Relaxed structures from a DFT study of O at the Σ13 (431)[-111] symmetric tilt grain boundary in bcc Mo

They can include metastable forms and reference structures, such as a clean host or a free molecule. Learned potentials proposed many of the starting structures, and made any amorphous part.

A periodic cell (Mo160O), relaxed in r2SCAN with the first 24 atoms held:
161
Lattice="10.9146 0 0 -4.5478 9.2756 0 0 0 25.2111" pbc="T T T"
Mo 1.447 1.663 0.618
Mo 4.175 1.663 0.618
Mo 6.904 1.663 0.618
Mo 9.633 1.663 0.618
Mo -2.049 4.208 0.898
Mo 0.68 4.208 0.898
Mo 3.409 4.208 0.898
Mo 6.138 4.208 0.898
Mo -2.865 6.838 1.715
Mo -0.137 6.838 1.715
Mo 2.592 6.838 1.715
Mo 5.321 6.838 1.715
Mo -0.591 2.2 23.496
Mo 2.138 2.2 23.496
Mo 4.866 2.2 23.496
Mo 7.595 2.2 23.496
Mo -4.323 8.845 24.313
Mo -1.594 8.845 24.313
Mo 1.135 8.845 24.313
Mo 3.864 8.845 24.313
Mo -0.827 6.301 24.593
Mo 1.902 6.301 24.593
Mo 4.63 6.301 24.593
Mo 7.359 6.301 24.593
Mo -3.89 9.243 2.324
Mo -1.16 9.243 2.327
Mo 1.567 9.244 2.328
Mo 4.296 9.242 2.327
Mo -0.261 2.515 2.942
Mo 2.467 2.515 2.939
Mo 5.197 2.518 2.939
Mo 7.925 2.516 2.942
Mo -1.117 4.974 3.453
Mo 1.611 4.973 3.454
Mo 4.337 4.971 3.453
Mo 7.068 4.976 3.454
Mo 0.688 7.473 4.147
Mo 6.137 7.476 4.149
Mo -2.048 7.478 4.155
Mo 3.408 7.476 4.154
Mo 1.591 0.709 4.772
Mo 4.317 0.71 4.772
Mo 7.044 0.705 4.772
Mo 9.775 0.706 4.769
Mo 0.668 3.207 5.375
Mo 3.397 3.211 5.375
Mo 6.124 3.209 5.373
Mo 8.854 3.207 5.373
Mo -0.207 5.689 5.967
Mo 2.515 5.693 5.965
Mo 5.243 5.695 5.959
Mo 7.98 5.692 5.961
Mo -3.876 8.21 6.628
Mo -1.115 8.2 6.599
Mo 1.578 8.212 6.636
Mo 4.304 8.213 6.627
Mo -0.21 1.427 7.227
Mo 2.521 1.424 7.236
Mo 5.247 1.419 7.237
Mo 7.973 1.425 7.223
Mo -1.119 3.911 7.838
Mo 1.599 3.911 7.843
Mo 4.329 3.914 7.825
Mo 7.06 3.918 7.823
Mo -2.042 6.419 8.429
Mo 0.679 6.43 8.44
Mo 3.401 6.428 8.427
Mo 6.133 6.415 8.405
Mo -2.864 8.889 9.003
Mo 5.141 8.929 9.134
Mo -0.249 8.943 9.173
Mo 2.483 8.93 9.154
Mo 0.709 2.064 9.729
Mo 3.46 2.107 9.71
Mo 6.186 2.126 9.67
Mo 8.875 2.144 9.668
Mo 2.547 4.673 10.237
Mo 5.291 4.692 10.246
Mo -0.201 4.671 10.271
Mo 7.982 4.694 10.278
O -4.236 9.248 10.477
Mo 4.135 7.032 10.914
Mo -1.275 7.091 10.869
Mo 1.457 7.077 10.89
Mo 6.857 7.14 10.865
Mo 8.005 0.452 11.743
Mo 5.393 0.487 11.78
Mo -0.989 3 12.007
Mo 7.223 3.006 12.005
Mo 1.785 3.085 11.997
Mo 4.528 3.067 11.992
Mo 2.811 0.611 12.232
Mo 0.089 0.641 12.434
Mo -3.346 7.522 13.22
Mo -0.607 7.578 13.206
Mo 2.13 7.578 13.233
Mo 4.829 7.573 13.219
Mo 8.375 5.038 13.542
Mo 2.916 5.054 13.548
Mo 5.638 5.053 13.529
Mo 0.183 5.052 13.554
Mo 3.765 2.449 14.313
Mo 6.495 2.433 14.334
Mo 9.214 2.439 14.339
Mo 1.038 2.464 14.324
Mo 2.016 0.013 14.924
Mo 4.74 0.03 14.909
Mo 7.471 0.027 14.936
Mo 10.203 0.012 14.964
Mo 6.584 6.748 15.565
Mo -1.597 6.757 15.563
Mo 1.125 6.76 15.562
Mo 3.86 6.755 15.564
Mo -0.729 4.29 16.084
Mo 2.005 4.297 16.088
Mo 4.73 4.294 16.085
Mo 7.455 4.291 16.082
Mo 0.198 1.784 16.777
Mo 2.923 1.788 16.767
Mo 5.649 1.787 16.766
Mo 8.38 1.78 16.78
Mo -3.439 8.559 17.388
Mo -0.71 8.565 17.379
Mo 2.014 8.562 17.383
Mo 4.742 8.558 17.397
Mo -2.513 6.059 17.992
Mo 0.212 6.061 17.993
Mo 2.94 6.054 17.993
Mo 5.671 6.052 17.995
Mo -1.628 3.569 18.585
Mo 1.101 3.57 18.587
Mo 3.831 3.566 18.586
Mo 6.559 3.567 18.587
Mo 2.037 1.059 19.249
Mo 4.764 1.059 19.248
Mo 7.489 1.062 19.252
Mo 10.222 1.061 19.254
Mo 1.099 7.85 19.839
Mo 6.56 7.85 19.843
Mo -1.628 7.85 19.843
Mo 3.828 7.852 19.838
Mo -0.706 5.346 20.445
Mo 2.024 5.345 20.443
Mo 4.752 5.347 20.444
Mo 7.481 5.346 20.445
Mo 0.212 2.842 21.058
Mo 2.941 2.841 21.058
Mo 5.67 2.842 21.056
Mo 8.398 2.842 21.057
Mo 1.144 0.337 21.761
Mo 3.873 0.337 21.759
Mo 6.601 0.336 21.761
Mo 9.329 0.335 21.761
Mo -2.546 7.154 22.272
Mo 0.183 7.155 22.272
Mo 2.909 7.154 22.272
Mo 5.639 7.154 22.272
Mo -1.624 4.607 22.887
Mo 1.105 4.606 22.887
Mo 3.834 4.606 22.887
Mo 6.562 4.605 22.886

A periodic cell (Mo160O), relaxed in r2SCAN with the first 24 atoms held:
161
Lattice="10.9146 0 0 -4.5478 9.2756 0 0 0 25.2111" pbc="T T T"
Mo 1.447 1.663 0.618
Mo 4.175 1.663 0.618
Mo 6.904 1.663 0.618
Mo 9.633 1.663 0.618
Mo -2.049 4.208 0.898
Mo 0.68 4.208 0.898
Mo 3.409 4.208 0.898
Mo 6.138 4.208 0.898
Mo -2.865 6.838 1.715
Mo -0.137 6.838 1.715
Mo 2.592 6.838 1.715
Mo 5.321 6.838 1.715
Mo -0.591 2.2 23.496
Mo 2.138 2.2 23.496
Mo 4.866 2.2 23.496
Mo 7.595 2.2 23.496
Mo -4.323 8.845 24.313
Mo -1.594 8.845 24.313
Mo 1.135 8.845 24.313
Mo 3.864 8.845 24.313
Mo -0.827 6.301 24.593
Mo 1.902 6.301 24.593
Mo 4.63 6.301 24.593
Mo 7.359 6.301 24.593
Mo -3.895 9.246 2.323
Mo -1.165 9.245 2.322
Mo 1.563 9.245 2.321
Mo 4.291 9.244 2.321
Mo -0.266 2.522 2.934
Mo 2.464 2.523 2.934
Mo 5.194 2.522 2.931
Mo 7.921 2.521 2.936
Mo -1.122 4.981 3.448
Mo 1.605 4.981 3.445
Mo 4.337 4.981 3.446
Mo 7.066 4.981 3.448
Mo -2.055 7.489 4.149
Mo 0.673 7.489 4.149
Mo 3.403 7.489 4.146
Mo 6.133 7.487 4.147
Mo 1.581 0.716 4.762
Mo 4.311 0.719 4.763
Mo 7.037 0.72 4.763
Mo 9.765 0.717 4.767
Mo 0.656 3.22 5.361
Mo 3.39 3.219 5.354
Mo 6.12 3.22 5.362
Mo 8.847 3.221 5.364
Mo -0.227 5.714 5.948
Mo 2.51 5.714 5.941
Mo 5.242 5.713 5.948
Mo 7.968 5.71 5.955
Mo -3.883 8.227 6.624
Mo -1.158 8.229 6.623
Mo 1.571 8.229 6.619
Mo 4.303 8.232 6.615
Mo -0.222 1.431 7.215
Mo 2.511 1.433 7.211
Mo 5.241 1.437 7.22
Mo 7.967 1.439 7.225
Mo -1.142 3.938 7.822
Mo 1.576 3.936 7.768
Mo 4.33 3.935 7.794
Mo 7.057 3.933 7.809
Mo -2.046 6.447 8.427
Mo 0.67 6.455 8.409
Mo 3.414 6.461 8.394
Mo 6.148 6.454 8.411
Mo 5.198 8.945 9.145
Mo -2.982 8.95 9.139
Mo -0.261 8.955 9.138
Mo 2.467 8.96 9.136
Mo 0.704 2.129 9.645
Mo 3.439 2.123 9.648
Mo 6.158 2.131 9.677
Mo 8.895 2.129 9.661
Mo 2.509 4.713 10.081
Mo 5.336 4.696 10.194
Mo -0.212 4.692 10.256
Mo 7.989 4.685 10.268
Mo 1.485 7.15 10.848
Mo 4.229 7.101 10.837
Mo -1.24 7.094 10.875
Mo 6.958 7.098 10.88
Mo 7.949 0.427 11.729
Mo 10.644 0.398 11.707
Mo 2.507 0.465 11.723
Mo 5.217 0.461 11.738
Mo 1.628 2.896 11.974
Mo -1.02 2.962 11.991
Mo 7.186 2.984 11.994
Mo 4.463 3.092 12.006
O 2.902 4.434 11.99
Mo -3.279 7.602 13.224
Mo -0.543 7.569 13.227
Mo 2.177 7.562 13.223
Mo 4.896 7.554 13.214
Mo 8.405 5.056 13.524
Mo 0.155 5.009 13.605
Mo 5.736 5.065 13.579
Mo 2.977 5.032 13.829
Mo 1.015 2.401 14.338
Mo 6.477 2.406 14.319
Mo 9.205 2.395 14.331
Mo 3.78 2.369 14.358
Mo 2.044 -0.001 14.949
Mo 0.232 9.269 14.945
Mo 2.954 9.266 14.924
Mo 5.682 9.273 14.934
Mo -1.579 6.746 15.576
Mo 1.138 6.742 15.593
Mo 6.614 6.739 15.571
Mo 3.89 6.754 15.612
Mo -0.721 4.271 16.085
Mo 2.005 4.258 16.145
Mo 4.767 4.257 16.132
Mo 7.478 4.272 16.087
Mo 0.204 1.765 16.784
Mo 2.938 1.763 16.793
Mo 5.675 1.768 16.778
Mo 8.393 1.77 16.776
Mo -3.425 8.548 17.397
Mo -0.697 8.547 17.402
Mo 2.035 8.55 17.402
Mo 4.764 8.555 17.398
Mo -2.497 6.044 18
Mo 0.226 6.045 18.009
Mo 2.959 6.046 18.018
Mo 5.695 6.045 18.011
Mo -1.618 3.555 18.592
Mo 1.108 3.553 18.604
Mo 3.847 3.552 18.602
Mo 6.577 3.553 18.6
Mo 2.045 1.044 19.259
Mo 4.776 1.048 19.259
Mo 7.502 1.047 19.258
Mo 10.229 1.043 19.256
Mo -1.621 7.838 19.851
Mo 1.107 7.84 19.851
Mo 3.837 7.84 19.852
Mo 6.566 7.837 19.85
Mo -0.7 5.337 20.454
Mo 2.031 5.334 20.454
Mo 4.761 5.334 20.453
Mo 7.491 5.335 20.453
Mo 0.22 2.834 21.061
Mo 2.95 2.832 21.067
Mo 5.679 2.833 21.065
Mo 8.408 2.833 21.061
Mo 1.147 0.331 21.765
Mo 3.878 0.331 21.766
Mo 6.606 0.332 21.766
Mo 9.334 0.331 21.765
Mo 0.186 7.149 22.277
Mo 2.916 7.15 22.277
Mo 5.645 7.149 22.276
Mo -2.541 7.15 22.277
Mo -1.618 4.601 22.892
Mo 1.11 4.602 22.891
Mo 3.84 4.602 22.892
Mo 6.569 4.602 22.891

A periodic cell (Mo160O), relaxed in r2SCAN with the first 24 atoms held:
161
Lattice="10.9146 0 0 -4.5478 9.2756 0 0 0 25.2111" pbc="T T T"
Mo 1.447 1.663 0.618
Mo 4.175 1.663 0.618
Mo 6.904 1.663 0.618
Mo 9.633 1.663 0.618
Mo -2.049 4.208 0.898
Mo 0.68 4.208 0.898
Mo 3.409 4.208 0.898
Mo 6.138 4.208 0.898
Mo -2.865 6.838 1.715
Mo -0.137 6.838 1.715
Mo 2.592 6.838 1.715
Mo 5.321 6.838 1.715
Mo -0.591 2.2 23.496
Mo 2.138 2.2 23.496
Mo 4.866 2.2 23.496
Mo 7.595 2.2 23.496
Mo -4.323 8.845 24.313
Mo -1.594 8.845 24.313
Mo 1.135 8.845 24.313
Mo 3.864 8.845 24.313
Mo -0.827 6.301 24.593
Mo 1.902 6.301 24.593
Mo 4.63 6.301 24.593
Mo 7.359 6.301 24.593
Mo -3.882 9.243 2.324
Mo -1.155 9.244 2.324
Mo 1.574 9.243 2.325
Mo 4.304 9.243 2.323
Mo -0.251 2.517 2.938
Mo 2.479 2.517 2.937
Mo 5.207 2.518 2.937
Mo 7.936 2.518 2.938
Mo 1.624 4.977 3.445
Mo 4.353 4.976 3.448
Mo 7.084 4.976 3.447
Mo -1.105 4.978 3.45
Mo 0.693 7.485 4.148
Mo 3.425 7.482 4.147
Mo 6.154 7.484 4.149
Mo -2.035 7.484 4.152
Mo 1.607 0.713 4.771
Mo 4.336 0.713 4.772
Mo 7.064 0.714 4.765
Mo 9.792 0.715 4.768
Mo 0.688 3.21 5.366
Mo 3.418 3.21 5.367
Mo 6.147 3.211 5.369
Mo 8.873 3.212 5.368
Mo -0.189 5.7 5.946
Mo 2.545 5.698 5.945
Mo 5.282 5.696 5.939
Mo 7.999 5.704 5.954
Mo -3.848 8.222 6.63
Mo -1.123 8.226 6.629
Mo 1.618 8.22 6.613
Mo 4.348 8.221 6.613
Mo -0.177 1.429 7.231
Mo 2.549 1.43 7.234
Mo 5.28 1.427 7.233
Mo 8.006 1.434 7.233
Mo -1.095 3.932 7.816
Mo 1.642 3.922 7.812
Mo 4.375 3.917 7.816
Mo 7.093 3.927 7.818
Mo -2.01 6.442 8.418
Mo 0.715 6.428 8.381
Mo 3.506 6.424 8.362
Mo 6.187 6.444 8.419
Mo -0.224 8.948 9.117
Mo 2.54 8.944 9.112
Mo -2.936 8.947 9.165
Mo 5.248 8.951 9.151
Mo 0.747 2.13 9.669
Mo 3.494 2.107 9.701
Mo 6.215 2.108 9.708
Mo 8.941 2.131 9.677
Mo -0.155 4.687 10.241
Mo 2.589 4.666 10.212
Mo 5.315 4.688 10.236
Mo 8.043 4.689 10.239
Mo 1.705 7.036 10.631
Mo -1.246 7.044 10.878
Mo 4.287 7.084 10.86
Mo 6.982 7.09 10.866
Mo -0.161 0.477 11.76
Mo 2.491 0.515 11.776
Mo 8.078 0.521 11.832
O 0.491 7.892 11.932
Mo 5.427 0.632 11.973
Mo -0.971 3.042 11.998
Mo 1.74 3.037 12.001
Mo 4.466 3.069 12
Mo 7.234 3.084 11.998
Mo 2.07 7.508 13.245
Mo -3.387 7.58 13.247
Mo 4.823 7.573 13.238
Mo -0.813 7.591 13.398
Mo 0.1 4.989 13.639
Mo 2.859 5.038 13.579
Mo 5.592 5.044 13.563
Mo 8.32 5.04 13.578
Mo 0.993 2.419 14.324
Mo 3.724 2.421 14.32
Mo 6.445 2.418 14.302
Mo 9.17 2.411 14.317
Mo 10.15 0.02 14.928
Mo 2.871 9.27 14.898
Mo 1.959 0.032 14.967
Mo 4.705 0.023 14.994
Mo -1.668 6.744 15.641
Mo 1.084 6.742 15.575
Mo 3.82 6.742 15.576
Mo 6.538 6.746 15.583
Mo -0.765 4.267 16.097
Mo 1.972 4.272 16.101
Mo 4.697 4.272 16.085
Mo 7.418 4.271 16.093
Mo 0.153 1.776 16.78
Mo 2.89 1.778 16.781
Mo 5.626 1.776 16.777
Mo 8.342 1.774 16.767
Mo -3.483 8.559 17.407
Mo -0.746 8.554 17.421
Mo 1.99 8.551 17.393
Mo 4.708 8.556 17.384
Mo -2.547 6.041 18.018
Mo 0.191 6.042 18.015
Mo 2.917 6.047 18.001
Mo 5.642 6.047 18.006
Mo -1.656 3.556 18.596
Mo 1.075 3.558 18.593
Mo 3.806 3.559 18.594
Mo 6.53 3.558 18.591
Mo 2.01 1.054 19.259
Mo 4.743 1.053 19.26
Mo 7.47 1.05 19.255
Mo 10.194 1.053 19.256
Mo 3.807 7.843 19.848
Mo 6.53 7.844 19.848
Mo -1.653 7.843 19.854
Mo 1.081 7.843 19.851
Mo 4.732 5.338 20.45
Mo -0.721 5.338 20.453
Mo 2.007 5.339 20.452
Mo 7.46 5.337 20.453
Mo 0.199 2.837 21.062
Mo 2.927 2.837 21.061
Mo 5.657 2.836 21.061
Mo 8.385 2.837 21.06
Mo 1.13 0.333 21.767
Mo 3.861 0.333 21.767
Mo 6.589 0.333 21.764
Mo 9.317 0.333 21.765
Mo -2.557 7.152 22.276
Mo 0.173 7.151 22.276
Mo 2.901 7.151 22.275
Mo 5.629 7.151 22.275
Mo -1.631 4.603 22.892
Mo 1.098 4.604 22.891
Mo 3.827 4.603 22.89
Mo 6.555 4.604 22.892

A periodic cell (Mo159O), relaxed in r2SCAN with the first 24 atoms held:
160
Lattice="10.9146 0 0 -4.5478 9.2756 0 0 0 25.2111" pbc="T T T"
Mo 1.447 1.663 0.618
Mo 4.175 1.663 0.618
Mo 6.904 1.663 0.618
Mo 9.633 1.663 0.618
Mo -2.049 4.208 0.898
Mo 0.68 4.208 0.898
Mo 3.409 4.208 0.898
Mo 6.138 4.208 0.898
Mo -2.865 6.838 1.715
Mo -0.137 6.838 1.715
Mo 2.592 6.838 1.715
Mo 5.321 6.838 1.715
Mo -0.591 2.2 23.496
Mo 2.138 2.2 23.496
Mo 4.866 2.2 23.496
Mo 7.595 2.2 23.496
Mo -4.323 8.845 24.313
Mo -1.594 8.845 24.313
Mo 1.135 8.845 24.313
Mo 3.864 8.845 24.313
Mo -0.827 6.301 24.593
Mo 1.902 6.301 24.593
Mo 4.63 6.301 24.593
Mo 7.359 6.301 24.593
Mo -3.903 9.242 2.339
Mo -1.176 9.243 2.341
Mo 1.553 9.243 2.342
Mo 4.284 9.243 2.341
Mo -0.28 2.511 2.954
Mo 2.448 2.513 2.955
Mo 5.176 2.514 2.953
Mo 7.906 2.513 2.953
Mo -1.137 4.967 3.465
Mo 1.59 4.969 3.468
Mo 4.318 4.969 3.464
Mo 7.047 4.969 3.465
Mo -2.071 7.471 4.173
Mo 0.656 7.47 4.172
Mo 3.385 7.468 4.175
Mo 6.116 7.469 4.169
Mo 1.555 0.701 4.793
Mo 4.284 0.7 4.794
Mo 7.011 0.699 4.79
Mo 9.742 0.697 4.788
Mo 0.636 3.201 5.402
Mo 3.357 3.2 5.399
Mo 6.083 3.2 5.398
Mo 8.819 3.196 5.395
Mo -0.25 5.683 5.989
Mo 2.474 5.681 5.992
Mo 5.2 5.684 5.991
Mo 7.935 5.682 5.988
Mo 4.268 8.191 6.645
Mo -3.918 8.192 6.651
Mo -1.189 8.195 6.654
Mo 1.541 8.19 6.655
Mo 7.928 1.402 7.248
Mo -0.25 1.404 7.259
Mo 2.467 1.411 7.263
Mo 5.196 1.409 7.261
Mo -1.179 3.896 7.852
Mo 1.542 3.896 7.891
Mo 4.263 3.91 7.877
Mo 7.001 3.907 7.854
Mo -2.098 6.404 8.464
Mo 0.636 6.405 8.478
Mo 3.342 6.384 8.486
Mo 6.08 6.395 8.471
Mo -3.019 8.908 9.154
Mo -0.293 8.915 9.167
Mo 2.437 8.908 9.165
Mo 5.157 8.898 9.155
Mo 3.384 2.129 9.721
Mo 6.116 2.103 9.695
Mo 8.842 2.102 9.673
Mo 0.705 2.101 9.755
Mo 5.172 4.631 10.337
Mo 7.931 4.637 10.308
Mo -0.285 4.678 10.302
Mo 2.399 4.572 10.448
Mo 1.454 7.037 10.929
Mo 4.16 7.002 10.905
Mo 6.92 7.027 10.902
Mo -1.284 7.085 10.903
Mo 10.51 0.214 11.632
Mo 5.149 0.405 11.696
Mo 7.885 0.402 11.697
Mo 2.462 0.461 11.721
O 0.855 1.828 11.97
Mo -0.913 2.948 11.963
Mo 4.352 2.948 12.027
Mo 7.168 2.954 12
Mo 3.033 5.14 13.209
Mo -3.252 7.644 13.216
Mo 4.929 7.62 13.223
Mo -0.533 7.661 13.212
Mo 2.208 7.674 13.217
Mo 0.334 5.109 13.329
Mo -2.453 5.101 13.429
Mo 5.759 5.09 13.469
Mo 1.177 2.494 14.062
Mo 6.534 2.456 14.32
Mo 9.268 2.48 14.297
Mo 3.829 2.45 14.358
Mo 4.844 0.041 14.944
Mo 2.106 0.076 14.911
Mo 7.576 0.056 14.94
Mo 10.303 0.082 14.906
Mo -1.512 6.758 15.512
Mo 1.216 6.751 15.5
Mo 3.931 6.767 15.528
Mo 6.672 6.783 15.527
Mo -0.646 4.296 15.992
Mo 2.054 4.295 15.965
Mo 4.79 4.329 16.034
Mo 7.529 4.318 16.038
Mo 0.277 1.825 16.694
Mo 2.98 1.82 16.736
Mo 8.453 1.813 16.746
Mo 5.727 1.81 16.761
Mo -3.372 8.587 17.355
Mo -0.641 8.577 17.357
Mo 2.09 8.577 17.367
Mo 4.823 8.591 17.356
Mo 0.282 6.066 17.945
Mo 3.001 6.074 17.949
Mo -2.444 6.073 17.95
Mo 5.733 6.079 17.959
Mo -1.567 3.584 18.544
Mo 1.154 3.589 18.533
Mo 3.877 3.591 18.547
Mo 6.611 3.591 18.555
Mo 2.078 1.076 19.22
Mo 4.809 1.074 19.226
Mo 7.544 1.074 19.23
Mo 10.271 1.079 19.223
Mo -1.586 7.858 19.814
Mo 1.141 7.858 19.815
Mo 3.873 7.861 19.817
Mo 6.601 7.861 19.812
Mo -0.666 5.354 20.415
Mo 2.06 5.355 20.416
Mo 4.788 5.358 20.419
Mo 7.52 5.356 20.418
Mo 0.241 2.851 21.038
Mo 2.967 2.854 21.035
Mo 5.697 2.852 21.04
Mo 8.428 2.853 21.04
Mo 1.171 0.347 21.741
Mo 3.897 0.345 21.744
Mo 6.627 0.346 21.745
Mo 9.358 0.347 21.744
Mo -2.524 7.161 22.256
Mo 0.204 7.162 22.258
Mo 2.932 7.163 22.259
Mo 5.662 7.163 22.259
Mo -1.609 4.61 22.871
Mo 1.119 4.61 22.869
Mo 3.847 4.61 22.872
Mo 6.577 4.61 22.872

A periodic cell (Mo159O), relaxed in r2SCAN with the first 24 atoms held:
160
Lattice="10.9146 0 0 -4.5478 9.2756 0 0 0 25.2111" pbc="T T T"
Mo 1.447 1.663 0.618
Mo 4.175 1.663 0.618
Mo 6.904 1.663 0.618
Mo 9.633 1.663 0.618
Mo -2.049 4.208 0.898
Mo 0.68 4.208 0.898
Mo 3.409 4.208 0.898
Mo 6.138 4.208 0.898
Mo -2.865 6.838 1.715
Mo -0.137 6.838 1.715
Mo 2.592 6.838 1.715
Mo 5.321 6.838 1.715
Mo -0.591 2.2 23.496
Mo 2.138 2.2 23.496
Mo 4.866 2.2 23.496
Mo 7.595 2.2 23.496
Mo -4.323 8.845 24.313
Mo -1.594 8.845 24.313
Mo 1.135 8.845 24.313
Mo 3.864 8.845 24.313
Mo -0.827 6.301 24.593
Mo 1.902 6.301 24.593
Mo 4.63 6.301 24.593
Mo 7.359 6.301 24.593
Mo -3.888 9.251 2.337
Mo -1.16 9.251 2.337
Mo 1.569 9.251 2.337
Mo 4.298 9.251 2.337
Mo -0.255 2.531 2.947
Mo 2.472 2.531 2.949
Mo 5.202 2.531 2.949
Mo 7.931 2.533 2.947
Mo -1.11 4.991 3.462
Mo 1.615 4.992 3.467
Mo 4.346 4.991 3.465
Mo 7.076 4.991 3.462
Mo -2.041 7.497 4.171
Mo 0.686 7.496 4.168
Mo 3.413 7.502 4.167
Mo 6.143 7.498 4.168
Mo 1.596 0.733 4.786
Mo 4.329 0.729 4.787
Mo 7.057 0.732 4.79
Mo 9.782 0.737 4.789
Mo 0.679 3.241 5.395
Mo 3.405 3.234 5.387
Mo 6.139 3.234 5.388
Mo 8.87 3.245 5.388
Mo -0.194 5.736 5.992
Mo 2.529 5.728 5.976
Mo 5.258 5.727 5.976
Mo 7.987 5.726 5.981
Mo -3.865 8.247 6.65
Mo -1.135 8.244 6.646
Mo 4.325 8.25 6.65
Mo 1.603 8.255 6.664
Mo -0.191 1.463 7.248
Mo 5.267 1.454 7.249
Mo 2.541 1.458 7.252
Mo 7.996 1.459 7.257
Mo 4.352 3.955 7.845
Mo 7.082 3.964 7.845
Mo -1.105 3.973 7.857
Mo 1.62 3.969 7.852
Mo 3.421 6.449 8.426
Mo -2.023 6.478 8.459
Mo 0.714 6.488 8.483
Mo 6.16 6.477 8.452
Mo -2.956 8.99 9.169
Mo -0.234 8.951 9.165
Mo 2.497 8.969 9.207
Mo 5.237 8.997 9.166
Mo 0.752 2.178 9.691
Mo 3.465 2.175 9.678
Mo 6.205 2.158 9.675
Mo 8.953 2.171 9.697
Mo 5.276 4.728 10.281
Mo 8.011 4.736 10.282
Mo -0.132 4.782 10.286
Mo 2.579 4.761 10.304
Mo 4.148 7.109 10.816
Mo -1.195 7.131 10.862
Mo 6.946 7.14 10.867
O 2.372 8.354 11.229
Mo 5.206 0.426 11.711
Mo -0.146 0.512 11.809
Mo 2.592 0.469 11.771
Mo 8.174 0.594 11.957
Mo 1.774 3.039 11.992
Mo 4.494 2.992 11.997
Mo 7.202 3.026 11.986
Mo -0.945 3.081 11.988
Mo 2.065 7.402 12.995
Mo -3.321 7.534 13.207
Mo -0.621 7.513 13.234
Mo 4.888 7.479 13.174
Mo 0.174 4.992 13.591
Mo 2.903 4.99 13.562
Mo 5.649 4.99 13.566
Mo 8.361 5.002 13.562
Mo 1.02 2.38 14.299
Mo 3.76 2.37 14.312
Mo 6.484 2.366 14.297
Mo 9.203 2.368 14.281
Mo 2.894 9.183 14.81
Mo 0.205 9.232 14.882
Mo 5.632 9.237 14.862
Mo -2.539 9.253 14.905
Mo 1.127 6.701 15.534
Mo 3.824 6.709 15.499
Mo 6.572 6.71 15.546
Mo -1.614 6.709 15.561
Mo -0.738 4.237 16.073
Mo 1.994 4.236 16.079
Mo 4.724 4.239 16.068
Mo 7.455 4.234 16.065
Mo 0.18 1.738 16.744
Mo 2.92 1.736 16.747
Mo 5.659 1.727 16.74
Mo 8.373 1.73 16.74
Mo 2.009 8.514 17.346
Mo 4.725 8.525 17.34
Mo -3.456 8.527 17.359
Mo -0.717 8.523 17.362
Mo -2.522 6.021 17.979
Mo 0.209 6.019 17.975
Mo 2.937 6.021 17.971
Mo 5.66 6.023 17.964
Mo -1.635 3.53 18.568
Mo 1.094 3.53 18.569
Mo 3.828 3.53 18.569
Mo 6.552 3.531 18.567
Mo 2.03 1.027 19.233
Mo 4.761 1.027 19.229
Mo 7.488 1.026 19.228
Mo 10.213 1.025 19.229
Mo -1.637 7.824 19.824
Mo 1.094 7.824 19.82
Mo 3.821 7.823 19.818
Mo 6.545 7.824 19.821
Mo -0.71 5.321 20.433
Mo 2.02 5.324 20.428
Mo 4.747 5.322 20.429
Mo 7.473 5.323 20.429
Mo 0.21 2.823 21.047
Mo 2.939 2.821 21.045
Mo 5.669 2.821 21.046
Mo 8.396 2.82 21.044
Mo 6.597 0.322 21.75
Mo 1.139 0.323 21.752
Mo 3.869 0.322 21.753
Mo 9.325 0.323 21.751
Mo -2.551 7.143 22.262
Mo 0.179 7.143 22.262
Mo 2.907 7.141 22.26
Mo 5.636 7.143 22.261
Mo -1.625 4.601 22.876
Mo 1.106 4.598 22.88
Mo 3.833 4.6 22.876
Mo 6.562 4.599 22.876
